Relaxed point defects in Ta9VO25 (I-4)

Each is one defect in a periodic cell, named by the atoms that it adds and removes. Nearby atoms may have rearranged, and its site needn't be the most stable one. Unless it was free, the lattice is the bulk crystal's, which may come from another functional.

Zr in place of one Ta atom (O150Ta53V6Zr, charge -1), loosely relaxed in r2SCAN:
210
Lattice="7.8671 7.8671 9.5694 -7.8671 7.8671 9.5694 0 -15.7341 3.8278" pbc="T T T"
Ta -0.002 0.007 0.01
O -0.049 -0.084 1.906
O -0.184 -11.346 3.78
O 0.171 -4.407 3.814
Ta -1.633 -3.479 3.826
O -0.838 -1.855 3.83
O 1.81 -0.859 3.828
Ta 0.001 0.009 3.829
O -1.842 0.804 3.827
O 0.783 1.723 3.836
O -1.158 -8.742 3.859
O 1.154 -6.995 3.859
V -0.003 -7.867 4.781
O 1.799 -11.698 5.664
O 0.874 -9.012 5.703
O -0.88 -6.713 5.705
O 2.317 -5.379 5.748
O -1.78 -3.981 5.744
Ta -2.775 -6.006 5.758
O -0.05 -0.088 5.752
O -3.979 1.773 5.753
O 1.798 4.036 5.811
O -0.247 -11.32 7.633
Ta -1.908 -10.627 7.643
Ta 1.86 -5.099 7.642
O 0.172 -4.392 7.641
O -3.415 -2.783 7.636
Ta -0.001 0.004 7.647
O 0.817 1.817 7.616
Ta -1.871 5.095 7.649
O -2.825 -12.317 7.68
Zr 1.611 -12.264 7.655
O 2.526 -10.118 7.653
O -1.181 -8.727 7.7
O 1.144 -6.988 7.694
O 3.889 -6.095 7.662
O -2.495 -5.553 7.655
Ta -1.625 -3.466 7.659
O 2.774 -3.414 7.679
O -0.822 -1.825 7.706
Ta 3.463 -1.628 7.658
O 1.82 -0.815 7.652
O -4.391 -0.176 7.672
O 4.391 0.167 7.666
O -1.82 0.825 7.661
Ta -3.469 1.624 7.661
Ta 5.094 1.86 7.669
O -5.549 2.491 7.663
O 3.412 2.77 7.661
O -2.789 3.412 7.676
Ta 1.625 3.472 7.661
O -0.186 4.386 7.675
O 2.504 5.573 7.681
O -3.906 6.093 7.67
V -0.011 -7.869 8.614
O 0.868 -9.014 9.539
O -0.879 -6.71 9.542
O -4.457 -5.089 9.548
O 7.049 6.044 9.525
O 0.874 6.718 9.543
O 4.461 -10.641 9.561
O -2.343 -10.352 9.586
Ta 2.768 -9.732 9.592
Ta -4.414 -9.489 9.581
O 3.473 -8.031 9.61
O -3.483 -7.694 9.597
Ta 4.395 -6.249 9.573
Ta -2.773 -6.006 9.587
O 2.318 -5.375 9.575
O 5.083 -4.458 9.591
O -1.778 -3.981 9.566
Ta 5.999 -2.778 9.554
O -5.379 -2.323 9.555
O 3.97 -1.779 9.574
O 0 0.005 9.571
O -6.715 0.875 9.605
O -3.974 1.781 9.575
O 5.38 2.315 9.566
Ta -6.005 2.773 9.557
O 1.779 3.983 9.578
Ta 6.241 4.403 9.562
O -5.094 4.457 9.59
O 4.456 5.09 9.564
O -2.327 5.376 9.578
Ta 2.775 6.012 9.595
Ta -4.406 6.245 9.578
O -6.048 7.057 9.574
O 3.48 7.702 9.597
O -3.408 -2.775 11.448
O -6.993 -1.153 11.438
O 6.989 1.15 11.448
O -1.158 -8.745 11.523
O 1.155 -6.99 11.521
O 3.893 -6.082 11.491
O -2.487 -5.547 11.478
Ta 1.863 -5.095 11.47
O 0.174 -4.39 11.465
O -6.087 -3.885 11.463
Ta -1.625 -3.465 11.48
O 2.774 -3.409 11.501
O 5.538 -2.491 11.485
Ta -5.092 -1.857 11.485
O -0.816 -1.82 11.485
Ta 3.461 -1.623 11.483
O 1.816 -0.817 11.479
O -4.388 -0.166 11.481
Ta -0.004 0.001 11.479
O 4.387 0.172 11.489
O -1.82 0.82 11.48
Ta -3.465 1.629 11.486
O 0.817 1.819 11.486
Ta 5.093 1.863 11.494
O -5.548 2.49 11.486
O 3.409 2.775 11.464
O -2.779 3.413 11.497
Ta 1.623 3.465 11.484
O 6.088 3.886 11.473
O -0.176 4.387 11.469
Ta -1.862 5.098 11.473
O 2.487 5.545 11.488
O -3.897 6.083 11.49
O -1.156 6.988 11.518
O 1.166 8.737 11.511
V 0 -7.87 12.439
V 0.011 7.861 12.434
O -3.475 -7.695 13.42
O 6.049 -7.035 13.391
O -0.872 -6.714 13.354
Ta 4.4 -6.236 13.4
O -7.048 -6.048 13.442
Ta -2.771 -6.003 13.413
O 2.319 -5.372 13.401
O -4.452 -5.093 13.356
Ta -6.24 -4.393 13.388
O 5.079 -4.448 13.421
O -1.777 -3.971 13.388
Ta 5.999 -2.767 13.38
O -5.363 -2.294 13.364
O 3.96 -1.771 13.396
O -0.008 0 13.396
O -3.97 1.777 13.4
O 5.364 2.299 13.393
Ta -6.004 2.771 13.383
O 1.769 3.966 13.395
O -5.073 4.438 13.418
O 4.44 5.07 13.381
O -2.314 5.358 13.404
Ta 2.771 5.999 13.416
Ta -4.402 6.239 13.403
O 0.874 6.703 13.365
O 3.46 7.692 13.416
O -3.452 8.004 13.417
O -0.83 9.014 13.364
Ta 4.394 9.49 13.402
Ta -2.766 9.713 13.413
O 2.306 10.358 13.404
O -4.377 10.619 13.366
O 3.892 -6.088 15.316
O -2.46 -5.557 15.297
Ta 1.862 -5.099 15.298
O 0.177 -4.392 15.283
Ta -1.624 -3.471 15.311
O 2.773 -3.41 15.33
O -3.402 -2.776 15.281
O 5.523 -2.481 15.306
Ta -5.095 -1.867 15.321
O -0.813 -1.825 15.315
Ta 3.453 -1.621 15.308
O 1.809 -0.814 15.298
O -4.391 -0.166 15.302
Ta -0.009 -0.005 15.312
O 4.383 0.173 15.324
O -1.822 0.816 15.31
Ta -3.471 1.617 15.313
O 0.814 1.814 15.314
O 3.408 2.776 15.295
O -2.782 3.406 15.337
Ta 1.621 3.458 15.309
O -0.176 4.384 15.299
Ta -1.866 5.087 15.298
O 2.486 5.54 15.31
O -3.896 6.079 15.322
O -2.468 10.178 15.318
Ta 1.86 10.636 15.3
O 0.175 11.342 15.31
Ta -1.627 12.265 15.308
O 2.772 12.323 15.338
O -1.158 6.984 15.352
O 1.154 8.738 15.359
V -0.005 7.862 16.273
O -1.757 -3.974 17.22
O 3.931 -1.757 17.232
O -0.003 -0.002 17.227
O 1.773 3.968 17.217
O -2.323 5.369 17.231
Ta 2.771 6.001 17.236
O 0.874 6.707 17.192
O -0.873 9.01 17.204
O -1.78 11.755 17.22
O -0.815 -1.823 19.142
Ta -0.008 -0.003 19.145
O -1.822 0.819 19.136
O 0.815 1.817 19.14
Ta 1.623 3.462 19.133
O -0.178 4.387 19.12
O 0.173 11.341 19.127
O 1.811 -0.814 19.15
O -1.16 6.986 19.174
V -0.005 7.866 20.091
O -0.004 0.009 21.054

Mo in place of one Ta atom (MoO75Ta26V3, charge -1, atomic moments summing to 1.8 μB), loosely relaxed in r2SCAN:
105
Lattice="0 0 -11.4833 7.8671 -7.8671 -5.7416 -7.8671 -7.8671 -5.7416" pbc="T T T"
O -0.172 -11.338 -19.161
Ta -1.856 -10.619 -19.158
O 0.814 -13.907 -19.133
O -2.786 -12.31 -19.117
Ta 1.624 -12.272 -19.141
O 0.903 -9.043 -17.278
O 1.777 -11.767 -17.23
O 4.465 -10.653 -17.245
O -2.32 -10.362 -17.222
Ta 2.766 -9.726 -17.207
Ta -4.402 -9.498 -17.22
O -6.052 -8.683 -17.213
O 3.49 -8.045 -17.201
O 0.82 -13.915 -15.305
O -2.771 -12.322 -15.297
Ta 1.623 -12.267 -15.314
O -0.173 -11.344 -15.329
Ta -1.866 -10.634 -15.33
O 2.509 -10.192 -15.312
O -3.886 -9.643 -15.317
O -1.142 -8.75 -15.279
O 7.834 -7.832 -15.314
O 1.157 -7.002 -15.274
O 3.894 -6.087 -15.308
O -2.502 -5.545 -15.313
V 0.008 -7.873 -14.347
O -0.007 -15.724 -13.397
O 1.78 -11.765 -13.404
O 4.483 -10.638 -13.413
O -2.318 -10.362 -13.396
Ta 2.798 -9.734 -13.381
Ta -4.426 -9.544 -13.396
O 0.892 -9.029 -13.434
O -6.056 -8.66 -13.4
O 3.48 -8.038 -13.381
O -3.486 -7.69 -13.386
O 6.044 -7.036 -13.4
O -0.877 -6.718 -13.436
Ta 4.407 -6.23 -13.395
Ta -2.78 -6.02 -13.385
O 2.309 -5.374 -13.391
O -4.456 -5.085 -13.418
O -1.761 -3.962 -13.404
O 0.825 -13.916 -11.487
O -2.772 -12.321 -11.46
Ta 1.627 -12.267 -11.487
O -0.173 -11.342 -11.504
Ta -1.865 -10.635 -11.501
O 2.503 -10.187 -11.489
O -3.891 -9.646 -11.474
O 7.831 -7.838 -11.48
O 3.894 -6.093 -11.475
O -2.496 -5.549 -11.49
Ta 1.872 -5.104 -11.479
O 0.178 -4.399 -11.486
Ta -1.622 -3.468 -11.488
O 2.778 -3.406 -11.483
O -0.809 -1.821 -11.479
Ta 0 -0.002 -11.481
O -1.146 -8.747 -11.441
O 1.147 -7.003 -11.445
V 0.004 -7.87 -10.511
O 1.776 -11.765 -9.576
O 4.468 -10.65 -9.602
O -2.323 -10.364 -9.57
Ta 2.781 -9.736 -9.552
Ta -4.405 -9.498 -9.572
O 0.886 -9.033 -9.601
O -6.052 -8.681 -9.586
O 3.48 -8.046 -9.551
Ta 7.863 -7.867 -9.572
O -3.481 -7.691 -9.559
O 6.041 -7.047 -9.556
O -0.883 -6.71 -9.606
Ta 4.393 -6.236 -9.557
Ta -2.773 -6.006 -9.557
O 2.327 -5.373 -9.565
O -4.458 -5.084 -9.596
O -1.764 -3.976 -9.573
O 2.521 -10.193 -7.663
O -3.901 -9.635 -7.653
O -2.511 -5.552 -7.663
Mo 1.849 -5.131 -7.666
O 0.194 -4.387 -7.669
Ta -1.59 -3.484 -7.658
O 2.733 -3.377 -7.652
O -0.811 -1.812 -7.657
Ta 0.012 -0.018 -7.655
O -1.175 -8.748 -7.625
O 1.097 -6.988 -7.617
O 3.912 -6.092 -7.649
V -0.015 -7.862 -6.682
O 6.047 -7.043 -5.759
O -0.891 -6.693 -5.76
Ta 4.398 -6.238 -5.751
O -4.454 -5.074 -5.762
O -3.486 -7.687 -5.733
Ta -2.768 -6.006 -5.727
O 2.322 -5.373 -5.742
O -1.761 -3.972 -5.75
Ta 1.873 -5.107 -3.856
O 0.179 -4.401 -3.848
Ta -1.612 -3.473 -3.829
O 2.775 -3.408 -3.802
O -0.807 -1.823 -3.825

Mo in place of one Ta atom (MoO75Ta26V3, atomic moments summing to 0.9 μB), loosely relaxed in r2SCAN:
105
Lattice="0 0 -11.4833 7.8671 -7.8671 -5.7416 -7.8671 -7.8671 -5.7416" pbc="T T T"
O 0 -15.728 -21.096
O 0.811 -13.929 -19.165
Ta 1.618 -12.269 -19.159
O -0.182 -11.352 -19.171
Ta -1.869 -10.636 -19.16
O -2.778 -12.329 -19.131
Ta 0.001 -15.731 -19.019
O 4.455 -10.647 -17.259
O 0.882 -9.013 -17.273
O 0.001 -15.73 -17.177
O 1.763 -11.78 -17.244
O -2.317 -10.364 -17.231
Ta 2.78 -9.742 -17.224
Ta -4.416 -9.469 -17.23
O -6.056 -8.689 -17.212
O 3.477 -8.049 -17.223
O 0.812 -13.922 -15.267
O -2.78 -12.327 -15.3
Ta 1.621 -12.267 -15.318
O -0.18 -11.349 -15.341
Ta -1.869 -10.639 -15.339
O 2.488 -10.198 -15.327
O -3.899 -9.635 -15.317
O -1.148 -8.75 -15.284
O 1.148 -6.982 -15.284
O 3.9 -6.094 -15.317
O -2.488 -5.533 -15.327
Ta 0 -15.73 -15.191
V 0.001 -7.866 -14.364
O 1.773 -11.764 -13.414
O 4.464 -10.644 -13.433
O -2.334 -10.352 -13.404
Ta 2.775 -9.735 -13.391
Ta -4.405 -9.484 -13.409
O 0.886 -9.015 -13.444
O -6.064 -8.676 -13.429
O 3.487 -8.046 -13.396
O -3.486 -7.684 -13.397
O 6.064 -7.053 -13.426
O -0.884 -6.716 -13.445
Ta 4.405 -6.246 -13.409
Ta -2.774 -5.995 -13.393
O 2.334 -5.379 -13.404
O -4.464 -5.087 -13.435
O -1.773 -3.965 -13.413
O 0.823 -13.92 -11.473
O -2.785 -12.318 -11.475
Ta 1.604 -12.282 -11.497
O -0.185 -11.343 -11.516
Ta -1.877 -10.645 -11.508
O 2.501 -10.181 -11.5
O -3.916 -9.627 -11.488
O -1.149 -8.745 -11.455
O 1.149 -6.986 -11.456
O 3.915 -6.103 -11.488
O -2.498 -5.545 -11.5
Ta 1.878 -5.085 -11.509
O 0.185 -4.386 -11.514
Ta -1.604 -3.449 -11.495
O 2.786 -3.413 -11.476
O -0.823 -1.81 -11.468
Mo -0.001 0 -11.386
V 0.001 -7.866 -10.536
O 1.771 -11.767 -9.589
O 4.462 -10.646 -9.601
O -2.333 -10.355 -9.574
Ta 2.772 -9.733 -9.571
Ta -4.403 -9.483 -9.569
O 0.885 -9.019 -9.615
O 3.485 -8.046 -9.563
O -3.482 -7.685 -9.565
O -0.882 -6.711 -9.617
Ta 4.402 -6.246 -9.569
Ta -2.77 -5.997 -9.571
O 2.332 -5.377 -9.574
O -4.462 -5.087 -9.605
O -1.771 -3.964 -9.588
O -6.058 -8.677 -9.532
O 6.059 -7.049 -9.53
O 2.486 -10.2 -7.674
O -3.901 -9.637 -7.658
O 3.899 -6.093 -7.658
O -2.486 -5.531 -7.674
Ta 1.868 -5.094 -7.677
O 0.181 -4.379 -7.685
Ta -1.617 -3.46 -7.674
O 2.778 -3.401 -7.65
O -0.81 -1.8 -7.682
O -1.151 -8.751 -7.634
O -7.866 -7.866 -7.558
O 1.151 -6.98 -7.633
V 0 -7.867 -6.711
O -0.881 -6.719 -5.792
O -4.454 -5.082 -5.779
O -1.763 -3.95 -5.76
O -3.478 -7.681 -5.743
O 6.055 -7.042 -5.732
Ta 4.416 -6.261 -5.747
Ta -2.78 -5.987 -5.742
O 2.316 -5.366 -5.747
Ta 1.869 -5.091 -3.856
O 0.18 -4.382 -3.853
Ta -1.62 -3.46 -3.835
O 2.779 -3.403 -3.818
O -0.813 -1.805 -3.789

Mo in place of one Ta atom (MoO150Ta53V6, charge +1), loosely relaxed in r2SCAN:
210
Lattice="7.8671 7.8671 9.5694 -7.8671 7.8671 9.5694 0 -15.7341 3.8278" pbc="T T T"
Mo 0.004 0.009 0.015
O 0 0 1.824
O -0.183 -11.368 3.815
O 0.177 -4.386 3.819
Ta -1.622 -3.461 3.82
O -0.812 -1.808 3.774
O 1.809 -0.812 3.771
O -1.808 0.814 3.768
O 0.812 1.809 3.773
O -1.148 -8.757 3.864
O 1.152 -6.988 3.868
Ta 0 0 3.877
V -0.001 -7.868 4.787
O 1.771 -11.768 5.734
O 0.878 -9.02 5.707
O -0.88 -6.715 5.704
O -1.772 -3.963 5.735
O -0.001 0.002 5.731
O -3.963 1.772 5.749
O 1.771 3.963 5.736
Ta -2.775 -6 5.753
O 2.324 -5.376 5.755
Ta 1.621 -12.272 7.649
O -0.178 -11.347 7.649
Ta -1.866 -10.64 7.65
O 2.489 -10.197 7.648
O -2.493 -5.542 7.649
O 0.176 -4.389 7.648
O -3.41 -2.778 7.641
O -0.816 -1.814 7.649
O 1.814 -0.815 7.647
O -1.814 0.817 7.647
O 3.411 2.781 7.641
Ta -1.866 5.092 7.649
O -2.777 -12.327 7.684
O -1.155 -8.747 7.695
O 1.15 -6.989 7.699
O 3.901 -6.095 7.669
Ta 1.865 -5.094 7.65
Ta -1.624 -3.465 7.653
O 2.778 -3.409 7.683
Ta 3.465 -1.623 7.66
O -4.391 -0.176 7.682
Ta 0.001 0 7.696
O 4.39 0.177 7.685
Ta -3.465 1.621 7.66
O 0.817 1.814 7.651
Ta 5.095 1.866 7.677
O -5.542 2.496 7.661
O -2.78 3.409 7.684
Ta 1.624 3.464 7.654
O -0.177 4.39 7.653
O 2.496 5.542 7.65
O -3.901 6.095 7.669
V -0.003 -7.868 8.618
O 4.459 -10.645 9.546
O 0.878 -9.021 9.537
O -0.881 -6.714 9.539
O -4.461 -5.089 9.549
O 4.476 5.103 9.548
O 0.887 6.718 9.536
O -2.329 -10.358 9.584
Ta 2.772 -9.734 9.581
Ta -4.404 -9.489 9.582
O 3.48 -8.046 9.582
O -3.481 -7.69 9.582
Ta 4.403 -6.246 9.582
Ta -2.774 -6.001 9.583
O 2.328 -5.378 9.584
O 5.089 -4.461 9.59
O -1.776 -3.969 9.567
Ta 6 -2.774 9.556
O -5.378 -2.328 9.573
O 3.968 -1.778 9.58
O 0 0 9.578
O -6.721 0.887 9.609
O -3.973 1.781 9.579
O 5.385 2.343 9.569
Ta -6.002 2.77 9.558
O 1.784 3.973 9.565
Ta 6.256 4.419 9.569
O -5.108 4.476 9.592
O -2.345 5.385 9.578
Ta 2.774 6 9.585
O 7.069 6.09 9.576
Ta -4.415 6.251 9.576
O -6.089 7.069 9.573
O 3.499 7.685 9.586
O -6.99 -1.152 11.45
O -1.153 -8.746 11.526
O 1.148 -6.988 11.527
O 3.9 -6.097 11.496
O -2.499 -5.544 11.482
Ta 1.866 -5.092 11.476
O 0.176 -4.39 11.481
O -6.096 -3.899 11.483
Ta -1.624 -3.464 11.485
O 2.78 -3.41 11.51
O -3.412 -2.779 11.47
O 5.543 -2.498 11.492
Ta -5.095 -1.864 11.501
O -0.818 -1.815 11.495
Ta 3.465 -1.621 11.491
O 1.815 -0.817 11.493
O -4.392 -0.175 11.505
Ta 0 0.001 11.507
O 4.39 0.178 11.499
O -1.816 0.819 11.49
O 6.988 1.154 11.451
Ta -3.465 1.625 11.492
O 0.817 1.816 11.494
Ta 5.093 1.868 11.497
O -5.544 2.498 11.491
O 3.41 2.783 11.462
O -2.78 3.412 11.505
Ta 1.622 3.466 11.484
O 6.097 3.904 11.475
O -0.177 4.393 11.458
Ta -1.866 5.096 11.471
O 2.498 5.545 11.48
O -3.902 6.097 11.488
O -1.155 6.991 11.52
O 1.151 8.745 11.521
V -0.002 -7.867 12.446
V -0.002 7.868 12.442
O -3.498 -7.687 13.416
O 6.09 -7.067 13.399
O -0.888 -6.717 13.367
Ta 4.413 -6.253 13.403
O -7.069 -6.088 13.401
Ta -2.773 -6.003 13.415
O 2.345 -5.386 13.405
O -4.479 -5.108 13.379
O 5.104 -4.476 13.421
Ta -6.249 -4.409 13.396
O -1.786 -3.973 13.396
Ta 6.001 -2.773 13.388
O -5.386 -2.346 13.395
O 3.974 -1.782 13.408
O 0 0.002 13.417
O -3.969 1.779 13.408
O 5.378 2.333 13.39
Ta -6.002 2.774 13.39
O 1.774 3.971 13.394
O -5.092 4.461 13.425
O 4.459 5.092 13.383
O -2.331 5.38 13.401
Ta 2.772 6.003 13.417
Ta -4.406 6.247 13.397
O 0.879 6.714 13.361
O 3.481 7.69 13.422
O -3.482 8.046 13.423
O -0.88 9.023 13.362
Ta 4.406 9.488 13.396
Ta -2.773 9.733 13.42
O 2.33 10.356 13.4
O -4.46 10.646 13.384
O 3.901 -6.097 15.316
O -2.499 -5.542 15.311
Ta 1.866 -5.095 15.297
O 0.176 -4.391 15.286
Ta -1.623 -3.464 15.315
O 2.779 -3.41 15.33
O -3.411 -2.78 15.29
O 5.542 -2.497 15.322
Ta -5.094 -1.865 15.325
O -0.817 -1.814 15.337
Ta 3.464 -1.622 15.321
O 1.814 -0.818 15.334
O -4.39 -0.177 15.321
Ta -0.001 0.001 15.318
O 4.389 0.177 15.321
O -1.815 0.817 15.335
Ta -3.465 1.624 15.322
O 0.816 1.815 15.338
O 3.408 2.781 15.289
O -2.78 3.411 15.332
Ta 1.621 3.465 15.314
O -0.177 4.391 15.292
Ta -1.866 5.096 15.296
O 2.491 5.543 15.314
O -3.904 6.097 15.318
O -2.489 10.196 15.315
Ta 1.865 10.638 15.295
O 0.179 11.348 15.289
Ta -1.622 12.271 15.317
O 2.778 12.325 15.33
O -1.156 6.991 15.35
O 1.152 8.746 15.352
V -0.002 7.867 16.272
O -1.773 -3.967 17.224
O 3.965 -1.774 17.237
O 1.771 3.966 17.225
O -2.326 5.375 17.229
Ta 2.771 6.002 17.246
O 0.877 6.714 17.194
O -0.877 9.022 17.194
O -1.769 11.769 17.225
O 0.002 0.001 17.263
Ta 0 -0.001 19.136
Ta 1.621 3.463 19.145
O -0.178 4.387 19.121
O 0.181 11.363 19.124
O -0.813 -1.811 19.201
O 1.809 -0.815 19.2
O -1.81 0.813 19.199
O 0.812 1.81 19.205
O -1.157 6.988 19.181
V -0.004 7.867 20.1
O -0.001 -0.003 21.15

Ru in place of one V atom (O75RuTa27V2, charge -3), loosely relaxed in r2SCAN:
105
Lattice="0 0 -11.4833 7.8671 -7.8671 -5.7416 -7.8671 -7.8671 -5.7416" pbc="T T T"
Ta 1.58 -12.234 -19.165
O -0.181 -11.29 -19.166
O 0.775 -13.886 -19.148
O -2.703 -12.336 -19.127
Ta -1.896 -10.613 -19.142
O 1.778 -11.774 -17.246
O 4.423 -10.599 -17.225
O -2.269 -10.315 -17.187
Ta 2.717 -9.751 -17.225
Ta -4.401 -9.507 -17.19
O 0.813 -9.029 -17.23
O -6.059 -8.717 -17.209
O 3.389 -8.061 -17.209
Ta 7.854 -7.877 -17.217
O 0.827 -13.926 -15.31
O -2.762 -12.323 -15.266
Ta 1.726 -12.319 -15.311
O -0.161 -11.358 -15.292
Ta -1.837 -10.657 -15.28
O 2.422 -10.162 -15.291
O -3.902 -9.599 -15.28
O 3.858 -6.135 -15.279
O -2.445 -5.587 -15.297
O -1.129 -8.767 -14.981
O 1.113 -6.957 -15.006
V -0.003 -7.848 -14.05
O 4.487 -10.69 -13.478
O 6.057 -7.052 -13.454
O -4.507 -5.071 -13.498
O 1.795 -11.789 -13.399
O -2.461 -10.506 -13.395
Ta 2.825 -9.758 -13.374
Ta -4.411 -9.505 -13.377
O -6.049 -8.651 -13.383
O 3.559 -8.081 -13.394
Ta 7.857 -7.863 -13.391
O -3.498 -7.678 -13.356
Ta 4.401 -6.228 -13.372
Ta -2.83 -5.972 -13.378
O 2.44 -5.181 -13.395
O -1.828 -3.942 -13.405
O 0.945 -8.995 -13.059
O -0.903 -6.648 -13.071
O 1.841 -6.895 -11.605
O 0.834 -13.946 -11.469
Ta 1.587 -12.261 -11.496
O -0.192 -11.419 -11.52
Ta -1.912 -10.659 -11.481
O 2.642 -10.302 -11.514
O -3.984 -9.676 -11.467
O -1.433 -8.936 -11.536
O 7.847 -7.853 -11.478
Ru 0.07 -7.756 -11.533
O 4.128 -6.042 -11.456
O -2.676 -5.43 -11.515
Ta 1.847 -5.081 -11.464
O 0.13 -4.376 -11.516
Ta -1.647 -3.472 -11.496
O -0.842 -1.819 -11.482
O -2.85 -12.422 -11.412
O 2.905 -3.412 -11.424
O 0.981 -8.862 -10.094
O -0.925 -6.744 -10.097
O 1.725 -11.732 -9.593
O 4.424 -10.619 -9.592
Ta 2.577 -9.615 -9.61
Ta -4.399 -9.473 -9.553
O -6.059 -8.674 -9.551
Ta -2.567 -6.096 -9.606
O -4.433 -5.126 -9.583
O -1.755 -3.98 -9.585
O 0.027 -0.034 -9.56
O -2.392 -10.42 -9.53
O 3.541 -8.027 -9.518
O -3.479 -7.716 -9.549
O 6.085 -7.019 -9.47
Ta 4.416 -6.25 -9.541
O 2.355 -5.314 -9.528
O 2.388 -10.132 -7.684
O -1.158 -8.711 -7.677
O 1.13 -7.017 -7.651
O -2.407 -5.608 -7.675
O 0.168 -4.44 -7.677
Ta -1.593 -3.5 -7.667
O -3.896 -9.649 -7.628
O -7.835 -7.893 -7.641
O 3.858 -6.094 -7.617
Ta 1.881 -5.125 -7.646
O 2.688 -3.391 -7.604
O -0.8 -1.84 -7.638
V -0.018 -7.873 -6.706
O -1.792 -3.98 -5.758
O -3.449 -7.698 -5.736
O 6.025 -7.11 -5.721
O -0.86 -6.739 -5.743
Ta 4.37 -6.275 -5.698
Ta -2.776 -6.001 -5.743
O 2.26 -5.423 -5.699
O -4.458 -5.137 -5.743
Ta 1.835 -5.06 -3.789
O 0.149 -4.372 -3.797
Ta -1.73 -3.419 -3.836
O 2.74 -3.38 -3.849
O -0.838 -1.803 -3.844
Ta 0 -0.001 -3.814

Ru in place of one V atom (O75RuTa27V2, charge -1, atomic moments summing to 1.9 μB), loosely relaxed in r2SCAN:
105
Lattice="0 0 -11.4833 7.8671 -7.8671 -5.7416 -7.8671 -7.8671 -5.7416" pbc="T T T"
Ta -0.002 -15.731 -22.96
Ta 1.575 -12.239 -19.154
O -0.18 -11.305 -19.155
Ta -0.003 -15.729 -19.133
O 0.786 -13.892 -19.134
O -2.727 -12.331 -19.112
Ta -1.887 -10.615 -19.148
O 1.795 -11.764 -17.238
O 4.432 -10.598 -17.221
O -2.26 -10.308 -17.196
Ta 2.717 -9.746 -17.217
Ta -4.368 -9.436 -17.197
O 0.831 -9.014 -17.244
O -6.036 -8.666 -17.21
O 3.407 -8.051 -17.212
Ta 0.001 -15.729 -15.302
O 0.827 -13.921 -15.311
O -2.758 -12.332 -15.295
Ta 1.727 -12.32 -15.309
O -0.151 -11.351 -15.309
Ta -1.835 -10.674 -15.299
O 2.421 -10.147 -15.286
O -3.87 -9.592 -15.289
O -7.864 -7.866 -15.305
O 3.868 -6.132 -15.287
O -2.421 -5.583 -15.286
O -1.108 -8.745 -15.029
O 1.108 -6.98 -15.024
V 0 -7.865 -14.09
O 4.495 -10.653 -13.477
O -4.495 -5.07 -13.48
O 1.801 -11.779 -13.397
O -2.396 -10.491 -13.392
Ta 2.835 -9.765 -13.369
Ta -4.405 -9.493 -13.384
O -6.044 -8.66 -13.413
O 3.479 -8.053 -13.358
O -3.484 -7.674 -13.36
O 6.041 -7.071 -13.413
Ta 4.402 -6.231 -13.382
Ta -2.838 -5.962 -13.369
O 2.403 -5.226 -13.392
O -1.803 -3.951 -13.397
O 0.87 -9.006 -13.044
O -0.877 -6.729 -13.045
O 1.534 -6.855 -11.564
O 0.831 -13.922 -11.477
Ta 1.646 -12.275 -11.49
O -0.188 -11.392 -11.514
Ta -1.899 -10.731 -11.487
O 2.624 -10.289 -11.508
O -3.997 -9.682 -11.473
O -1.537 -8.87 -11.531
O -7.864 -7.865 -11.48
O 3.998 -6.047 -11.47
O -2.625 -5.439 -11.508
Ta 1.896 -4.996 -11.482
O 0.186 -4.332 -11.509
Ta -1.65 -3.452 -11.49
O -0.835 -1.804 -11.483
O -2.901 -12.37 -11.43
Ru 0 -7.863 -11.401
O 2.9 -3.359 -11.433
O 0.906 -8.945 -10.027
O -0.896 -6.773 -10.023
O 1.738 -11.746 -9.585
O 4.413 -10.61 -9.577
O -2.36 -10.425 -9.552
Ta 2.589 -9.636 -9.594
Ta -4.4 -9.47 -9.565
O 3.477 -8.02 -9.558
O -3.466 -7.71 -9.561
Ta 4.401 -6.255 -9.562
Ta -2.581 -6.092 -9.595
O 2.352 -5.311 -9.552
O -4.415 -5.125 -9.582
O -1.739 -3.98 -9.585
O -6.054 -8.676 -9.54
O 6.057 -7.045 -9.538
O 2.401 -10.136 -7.676
O -1.145 -8.719 -7.676
O 1.147 -7.011 -7.671
O -2.403 -5.59 -7.677
Ta 1.885 -5.11 -7.66
O 0.179 -4.421 -7.665
Ta -1.578 -3.487 -7.67
O -0.787 -1.835 -7.65
O -3.877 -9.631 -7.636
O -7.861 -7.862 -7.644
O 3.875 -6.098 -7.633
O 2.732 -3.4 -7.634
V 0 -7.866 -6.73
O -0.833 -6.717 -5.764
O -1.795 -3.963 -5.754
O -3.408 -7.677 -5.735
O 6.035 -7.062 -5.726
Ta 4.366 -6.293 -5.712
Ta -2.72 -5.982 -5.734
O 2.259 -5.42 -5.711
O -4.434 -5.132 -5.741
Ta 1.836 -5.051 -3.811
O 0.15 -4.374 -3.818
Ta -1.723 -3.408 -3.826
O 2.754 -3.392 -3.82
O -0.831 -1.803 -3.825
